Relaxed structures from a DFT study of the C vacancy at the Si core of the Lomer edge dislocation in SiC (F-43m)

They can include metastable forms and reference structures, such as a clean host or a free molecule. Learned potentials proposed many of the starting structures, and made any amorphous part.

The defect in the dipole's cell (C279Si280, charge +1, net moment 1 μB), relaxed in r2SCAN:
559
Lattice="15.3561 -15.482 -1.5404 15.3562 15.482 1.5401 0 0 12.3218" pbc="T T T"
Si 15.299 -13.823 0
C 13.908 -12.652 0
C 16.956 -12.725 -0.001
Si 15.741 -9.394 0.001
Si 18.819 -9.438 0.002
Si 12.733 -9.316 0.001
Si 9.727 -9.204 0
C 20.428 -8.352 0
C 14.273 -8.261 0.001
C 17.309 -8.303 0.001
C 8.187 -8.19 0
C 11.268 -8.203 0.001
Si 6.649 -5.158 0
Si 9.726 -5.158 0.001
Si 12.737 -5.071 0.001
Si 15.737 -4.993 0.001
Si 18.825 -4.95 0.001
Si 21.968 -4.879 0.001
Si 25.119 -4.879 0.001
C 8.187 -4.169 0
C 5.177 -4.055 0.001
C 11.198 -4.055 0
C 14.172 -3.911 0.002
C 17.221 -3.864 0.001
C 20.343 -3.793 0.001
C 26.744 -3.793 0.001
C 23.544 -3.695 0.001
Si 7.027 -1.032 -0.004
Si 9.347 -1.032 -0.004
Si 4.122 -0.711 0.011
Si 12.253 -0.712 0.011
Si 1.096 -0.594 0.002
Si 15.279 -0.594 0.002
Si 18.37 -0.52 0.001
Si 28.717 -0.52 0.001
Si 21.556 -0.365 0
Si 25.532 -0.365 0
C 15.059 -14.908 1.54
Si 14.068 -11.563 1.54
Si 17.115 -11.632 1.54
C 18.756 -10.561 1.539
C 15.66 -10.488 1.54
C 12.674 -10.372 1.54
Si 8.187 -7.179 1.541
Si 11.271 -7.183 1.541
Si 14.286 -7.194 1.541
Si 17.324 -7.193 1.542
Si 20.434 -7.203 1.542
Si 23.544 -7.207 1.541
C 6.641 -6.17 1.541
C 9.733 -6.17 1.541
C 12.777 -6.115 1.541
C 15.789 -6.083 1.542
C 18.869 -6.077 1.541
C 21.989 -6.039 1.541
Si 8.187 -3.167 1.539
Si 5.247 -3.016 1.541
Si 11.127 -3.015 1.541
Si 14.056 -2.832 1.545
Si 17.107 -2.763 1.542
Si 20.262 -2.668 1.541
Si 26.825 -2.668 1.541
Si 23.544 -2.537 1.541
C 6.769 -2.039 1.536
C 9.606 -2.039 1.536
C 3.91 -1.773 1.549
C 12.464 -1.772 1.549
C 15.477 -1.677 1.542
C 18.568 -1.615 1.541
C 28.519 -1.615 1.541
C 21.776 -1.482 1.541
C 25.312 -1.482 1.541
Si 6.201 1.43 1.526
Si 10.174 1.431 1.527
Si 3.024 1.591 1.54
Si 13.351 1.591 1.54
Si 16.432 1.659 1.54
Si 19.446 1.758 1.54
Si 27.641 1.757 1.54
Si 22.256 2.086 1.54
Si 24.831 2.086 1.54
C 8.188 2.4 1.465
C 4.763 2.656 1.535
C 11.612 2.656 1.535
C 14.775 2.757 1.54
C 17.823 2.83 1.54
C 20.704 3.05 1.54
C 26.384 3.05 1.54
C 23.544 3.323 1.54
Si 6.615 5.955 1.545
Si 9.76 5.956 1.545
Si 12.912 6.044 1.543
Si 15.99 6.088 1.542
Si 18.998 6.166 1.541
Si 22.004 6.278 1.541
C 8.188 7.107 1.538
C 11.303 7.13 1.54
C 14.422 7.179 1.542
C 17.458 7.221 1.541
C 20.463 7.279 1.541
Si 18.994 10.411 1.541
Si 12.907 10.532 1.542
Si 15.994 10.489 1.542
C 14.51 11.618 1.541
C 17.559 11.571 1.542
Si 15.305 -13.822 3.081
C 13.912 -12.652 3.081
C 16.963 -12.726 3.08
Si 15.743 -9.396 3.081
Si 18.824 -9.443 3.08
Si 12.734 -9.317 3.081
Si 9.728 -9.205 3.081
C 20.432 -8.358 3.081
C 14.275 -8.263 3.081
C 17.313 -8.306 3.08
C 8.187 -8.191 3.081
C 11.269 -8.204 3.081
Si 6.65 -5.156 3.081
Si 9.725 -5.156 3.081
Si 12.735 -5.07 3.081
Si 15.736 -4.992 3.082
Si 18.824 -4.95 3.081
Si 21.968 -4.88 3.081
Si 25.119 -4.88 3.081
C 8.187 -4.167 3.08
C 5.178 -4.054 3.081
C 11.197 -4.054 3.081
C 14.17 -3.911 3.084
C 17.22 -3.863 3.081
C 20.343 -3.793 3.081
C 26.744 -3.794 3.081
C 23.544 -3.695 3.081
Si 7.036 -1.033 3.079
Si 9.338 -1.033 3.079
Si 4.166 -0.681 3.081
Si 12.209 -0.681 3.081
Si 1.113 -0.588 3.081
Si 15.262 -0.587 3.081
Si 18.363 -0.518 3.081
Si 28.724 -0.518 3.081
Si 21.554 -0.365 3.08
Si 25.534 -0.365 3.08
C 5.892 0.382 3.076
C 10.482 0.382 3.076
C 2.79 0.513 3.08
C 13.585 0.513 3.08
C 16.672 0.574 3.081
C 19.766 0.672 3.081
C 27.322 0.672 3.081
C 22.726 1.069 3.08
C 24.362 1.069 3.08
Si 8.188 3.587 3.063
Si 4.898 3.761 3.08
Si 11.477 3.761 3.08
Si 14.616 3.85 3.081
Si 17.663 3.919 3.081
Si 20.612 4.102 3.08
Si 26.476 4.102 3.08
Si 23.544 4.289 3.08
C 6.595 4.779 3.074
C 9.78 4.779 3.074
C 12.975 4.921 3.08
C 16.071 4.993 3.081
C 19.057 5.11 3.08
C 22.014 5.272 3.08
C 25.073 5.272 3.08
Si 11.297 8.279 3.083
Si 14.407 8.289 3.082
Si 17.445 8.288 3.081
Si 20.46 8.299 3.081
C 9.742 9.443 3.081
C 12.862 9.405 3.082
C 15.942 9.398 3.082
C 18.954 9.367 3.081
Si 17.675 12.649 3.085
Si 14.624 12.719 3.082
C 16.254 13.805 3.083
C 15.059 -14.908 4.621
Si 14.068 -11.563 4.621
Si 17.115 -11.632 4.62
C 18.756 -10.561 4.622
C 15.66 -10.488 4.621
C 12.674 -10.372 4.621
Si 8.187 -7.179 4.62
Si 11.27 -7.183 4.62
Si 14.285 -7.194 4.62
Si 17.324 -7.193 4.62
Si 20.434 -7.203 4.619
Si 23.544 -7.207 4.62
C 6.642 -6.17 4.621
C 9.733 -6.17 4.621
C 12.776 -6.115 4.62
C 15.79 -6.085 4.62
C 18.869 -6.078 4.62
C 21.989 -6.039 4.621
Si 8.187 -3.166 4.621
Si 5.25 -3.013 4.621
Si 11.125 -3.013 4.621
Si 14.047 -2.825 4.621
Si 17.103 -2.761 4.62
Si 20.261 -2.668 4.62
Si 26.827 -2.668 4.62
Si 23.544 -2.537 4.62
C 6.769 -2.04 4.621
C 9.605 -2.039 4.621
C 3.925 -1.759 4.621
C 12.45 -1.758 4.621
C 15.47 -1.673 4.621
C 18.564 -1.614 4.621
C 28.523 -1.614 4.621
C 21.774 -1.481 4.621
C 25.313 -1.482 4.621
Si 6.225 1.435 4.621
Si 10.15 1.436 4.621
Si 3.038 1.596 4.621
Si 13.337 1.596 4.621
Si 16.426 1.66 4.621
Si 19.443 1.758 4.621
Si 27.644 1.758 4.621
Si 22.256 2.086 4.621
Si 24.832 2.086 4.621
C 8.188 2.406 4.621
C 4.774 2.656 4.621
C 11.601 2.656 4.621
C 14.768 2.756 4.621
C 17.819 2.83 4.621
C 20.703 3.05 4.621
C 26.385 3.05 4.621
C 23.544 3.323 4.621
Si 6.622 5.944 4.621
Si 9.753 5.944 4.621
Si 12.907 6.039 4.621
Si 15.988 6.086 4.621
Si 18.997 6.165 4.621
Si 22.003 6.277 4.621
C 8.188 7.105 4.621
C 11.299 7.124 4.621
C 14.418 7.176 4.621
C 17.457 7.219 4.621
C 20.463 7.278 4.621
Si 18.996 10.412 4.621
Si 12.907 10.532 4.621
Si 15.995 10.49 4.622
C 14.511 11.618 4.622
C 17.561 11.571 4.624
Si 15.299 -13.824 6.161
C 13.908 -12.652 6.161
C 16.956 -12.725 6.162
Si 15.741 -9.394 6.16
Si 18.819 -9.439 6.159
Si 12.733 -9.317 6.16
Si 9.727 -9.205 6.161
C 20.428 -8.352 6.161
C 14.273 -8.262 6.16
C 17.31 -8.303 6.16
C 8.187 -8.19 6.161
C 11.268 -8.203 6.161
Si 6.65 -5.157 6.161
Si 9.725 -5.157 6.161
Si 12.735 -5.07 6.16
Si 15.736 -4.992 6.159
Si 18.824 -4.949 6.159
Si 21.968 -4.879 6.16
Si 25.12 -4.879 6.16
C 8.187 -4.167 6.162
C 5.178 -4.054 6.16
C 11.197 -4.054 6.16
C 14.17 -3.911 6.158
C 17.22 -3.863 6.16
C 20.343 -3.793 6.16
C 26.745 -3.793 6.16
C 23.544 -3.695 6.16
Si 7.037 -1.033 6.163
Si 9.338 -1.033 6.163
Si 4.166 -0.681 6.16
Si 12.209 -0.681 6.16
Si 1.113 -0.588 6.161
Si 15.262 -0.588 6.161
Si 18.363 -0.518 6.161
Si 28.724 -0.518 6.161
Si 21.554 -0.365 6.161
Si 25.534 -0.365 6.161
C 5.892 0.382 6.165
C 10.482 0.382 6.166
C 2.79 0.512 6.161
C 13.585 0.513 6.161
C 16.672 0.574 6.161
C 19.766 0.672 6.161
C 27.322 0.672 6.161
C 22.726 1.069 6.161
C 24.362 1.069 6.161
Si 8.188 3.587 6.179
Si 4.898 3.761 6.162
Si 11.477 3.761 6.161
Si 14.616 3.85 6.161
Si 17.664 3.919 6.161
Si 20.612 4.101 6.161
Si 26.476 4.101 6.161
Si 23.544 4.289 6.161
C 6.595 4.779 6.168
C 9.78 4.779 6.168
C 12.975 4.92 6.162
C 16.071 4.993 6.161
C 19.057 5.11 6.161
C 22.014 5.272 6.161
C 25.073 5.272 6.161
Si 11.297 8.279 6.159
Si 14.407 8.288 6.16
Si 17.446 8.287 6.16
Si 20.461 8.299 6.161
C 9.742 9.443 6.161
C 12.863 9.404 6.16
C 15.941 9.397 6.16
C 18.955 9.366 6.161
Si 14.628 12.72 6.161
Si 17.684 12.657 6.161
C 16.261 13.809 6.161
C 15.046 -14.911 7.701
Si 14.062 -11.563 7.701
Si 17.101 -11.631 7.7
C 18.743 -10.553 7.7
C 15.653 -10.485 7.7
C 12.671 -10.37 7.701
Si 8.187 -7.179 7.701
Si 11.27 -7.183 7.701
Si 14.285 -7.194 7.7
Si 17.323 -7.192 7.7
Si 20.431 -7.198 7.699
Si 23.544 -7.202 7.7
C 6.642 -6.17 7.701
C 9.733 -6.17 7.701
C 12.776 -6.115 7.701
C 15.788 -6.083 7.7
C 18.867 -6.075 7.7
C 21.988 -6.036 7.7
Si 8.187 -3.167 7.702
Si 5.247 -3.016 7.701
Si 11.127 -3.016 7.701
Si 14.056 -2.833 7.696
Si 17.107 -2.763 7.7
Si 20.262 -2.668 7.7
Si 26.825 -2.668 7.7
Si 23.544 -2.537 7.701
C 6.769 -2.039 7.705
C 9.606 -2.039 7.705
C 3.91 -1.773 7.692
C 12.464 -1.772 7.692
C 15.477 -1.677 7.699
C 18.568 -1.615 7.7
C 28.519 -1.615 7.7
C 21.776 -1.482 7.701
C 25.312 -1.482 7.701
Si 6.201 1.43 7.715
Si 10.174 1.431 7.715
Si 3.024 1.591 7.702
Si 13.351 1.591 7.702
Si 16.432 1.658 7.701
Si 19.446 1.757 7.701
Si 27.641 1.757 7.701
Si 22.256 2.086 7.701
Si 24.831 2.086 7.701
C 4.763 2.656 7.706
C 11.611 2.656 7.706
C 14.775 2.757 7.702
C 17.823 2.83 7.701
C 20.704 3.05 7.701
C 26.384 3.05 7.701
C 23.544 3.323 7.701
Si 6.615 5.955 7.696
Si 9.76 5.955 7.696
Si 12.912 6.044 7.699
Si 15.991 6.087 7.7
Si 18.998 6.165 7.701
Si 22.004 6.277 7.701
C 8.188 7.107 7.704
C 11.303 7.13 7.701
C 14.422 7.179 7.7
C 17.458 7.22 7.7
C 20.463 7.279 7.701
Si 18.996 10.411 7.7
Si 12.908 10.533 7.7
Si 15.995 10.49 7.699
C 14.511 11.618 7.7
C 17.561 11.571 7.698
C 8.188 2.4 7.777
Si 15.278 -13.825 9.241
C 13.894 -12.651 9.241
C 16.915 -12.724 9.241
Si 15.739 -9.394 9.241
Si 18.816 -9.436 9.241
Si 12.732 -9.316 9.241
Si 9.727 -9.204 9.241
C 14.272 -8.261 9.241
C 17.307 -8.301 9.241
C 20.422 -8.345 9.241
C 8.187 -8.19 9.241
C 11.268 -8.203 9.241
Si 6.649 -5.158 9.241
Si 9.725 -5.158 9.241
Si 12.736 -5.071 9.241
Si 15.737 -4.992 9.241
Si 18.824 -4.949 9.241
Si 21.968 -4.878 9.241
Si 25.12 -4.878 9.241
C 8.187 -4.169 9.242
C 5.177 -4.055 9.241
C 11.198 -4.055 9.241
C 14.172 -3.911 9.24
C 17.221 -3.864 9.241
C 20.343 -3.793 9.241
C 26.744 -3.793 9.241
C 23.544 -3.695 9.241
Si 7.027 -1.032 9.246
Si 9.347 -1.032 9.246
Si 4.122 -0.712 9.231
Si 12.253 -0.712 9.231
Si 1.096 -0.594 9.24
Si 15.279 -0.594 9.24
Si 18.37 -0.52 9.241
Si 28.717 -0.52 9.241
Si 21.556 -0.365 9.241
Si 25.532 -0.365 9.241
C 5.819 0.34 9.225
C 10.555 0.34 9.225
C 2.763 0.503 9.24
C 13.612 0.503 9.24
C 16.685 0.571 9.241
C 19.772 0.671 9.241
C 27.316 0.671 9.241
C 22.727 1.069 9.241
C 24.361 1.069 9.241
Si 4.869 3.764 9.239
Si 11.506 3.764 9.238
Si 14.63 3.851 9.24
Si 17.67 3.919 9.241
Si 20.614 4.102 9.241
Si 26.473 4.102 9.241
Si 23.544 4.289 9.241
C 12.988 4.929 9.24
C 16.078 4.997 9.241
C 19.06 5.112 9.241
C 22.015 5.273 9.241
C 25.072 5.273 9.241
Si 11.3 8.284 9.239
Si 14.409 8.29 9.24
Si 17.446 8.288 9.241
Si 20.461 8.299 9.241
C 9.743 9.446 9.241
C 12.865 9.407 9.24
C 15.943 9.399 9.24
C 18.955 9.367 9.241
Si 17.675 12.649 9.236
Si 14.624 12.719 9.24
C 16.254 13.805 9.239
Si 8.188 3.675 9.257
C 6.576 4.797 9.254
C 9.8 4.798 9.254
C 15.046 -14.911 10.782
Si 14.062 -11.563 10.782
Si 17.101 -11.631 10.782
C 18.743 -10.553 10.783
C 15.653 -10.485 10.782
C 12.671 -10.37 10.782
Si 8.187 -7.179 10.782
Si 11.271 -7.183 10.782
Si 14.285 -7.194 10.782
Si 17.323 -7.191 10.782
Si 20.431 -7.198 10.783
Si 23.544 -7.202 10.782
C 6.641 -6.17 10.782
C 9.734 -6.17 10.782
C 12.777 -6.115 10.782
C 15.789 -6.083 10.782
C 18.867 -6.075 10.782
C 21.988 -6.036 10.782
Si 8.187 -3.171 10.782
Si 5.246 -3.017 10.782
Si 11.129 -3.017 10.782
Si 14.059 -2.834 10.782
Si 17.109 -2.765 10.782
Si 20.263 -2.668 10.782
Si 26.824 -2.669 10.782
Si 23.544 -2.537 10.782
C 6.769 -2.042 10.782
C 9.606 -2.042 10.782
C 3.908 -1.773 10.782
C 12.466 -1.773 10.782
C 15.48 -1.678 10.782
C 18.57 -1.616 10.782
C 28.517 -1.616 10.782
C 21.777 -1.482 10.782
C 25.311 -1.482 10.782
Si 5.892 1.34 10.782
Si 10.487 1.338 10.782
Si 2.956 1.583 10.782
Si 13.419 1.583 10.782
Si 16.453 1.657 10.782
Si 19.453 1.757 10.782
Si 27.634 1.757 10.782
Si 22.257 2.087 10.782
Si 24.83 2.086 10.782
C 4.638 2.668 10.782
C 11.736 2.668 10.782
C 14.816 2.759 10.782
C 17.837 2.831 10.782
C 20.708 3.051 10.782
C 26.379 3.051 10.782
C 23.544 3.324 10.782
Si 6.606 5.973 10.782
Si 9.769 5.974 10.782
Si 12.915 6.046 10.782
Si 15.992 6.088 10.782
Si 18.999 6.166 10.782
Si 22.004 6.278 10.782
C 8.188 7.115 10.782
C 11.309 7.137 10.782
C 14.424 7.18 10.782
C 17.459 7.221 10.781
C 20.464 7.279 10.781
Si 18.994 10.411 10.781
Si 12.907 10.533 10.781
Si 15.994 10.489 10.781
C 14.51 11.618 10.781
C 17.559 11.571 10.78
C 5.819 0.34 12.338
C 10.555 0.34 12.338
C 2.763 0.503 12.324
C 13.612 0.503 12.323
C 16.685 0.571 12.322
C 19.772 0.671 12.322
C 27.316 0.671 12.322
C 22.727 1.069 12.322
C 24.361 1.069 12.322
Si 8.188 3.675 12.307
Si 4.869 3.764 12.324
Si 11.506 3.764 12.325
Si 14.63 3.851 12.323
Si 17.67 3.919 12.322
Si 20.614 4.102 12.322
Si 26.473 4.102 12.322
Si 23.544 4.289 12.322
C 6.575 4.797 12.309
C 9.8 4.798 12.31
C 12.988 4.929 12.323
C 16.078 4.997 12.323
C 19.06 5.112 12.322
C 22.015 5.273 12.322
C 25.072 5.273 12.322
Si 11.3 8.284 12.324
Si 14.408 8.29 12.323
Si 17.446 8.288 12.322
Si 20.46 8.299 12.322
C 9.743 9.446 12.322
C 12.864 9.407 12.323
C 15.942 9.399 12.322
C 18.954 9.367 12.322
Si 17.672 12.647 12.322
Si 14.622 12.717 12.322
C 16.251 13.803 12.322
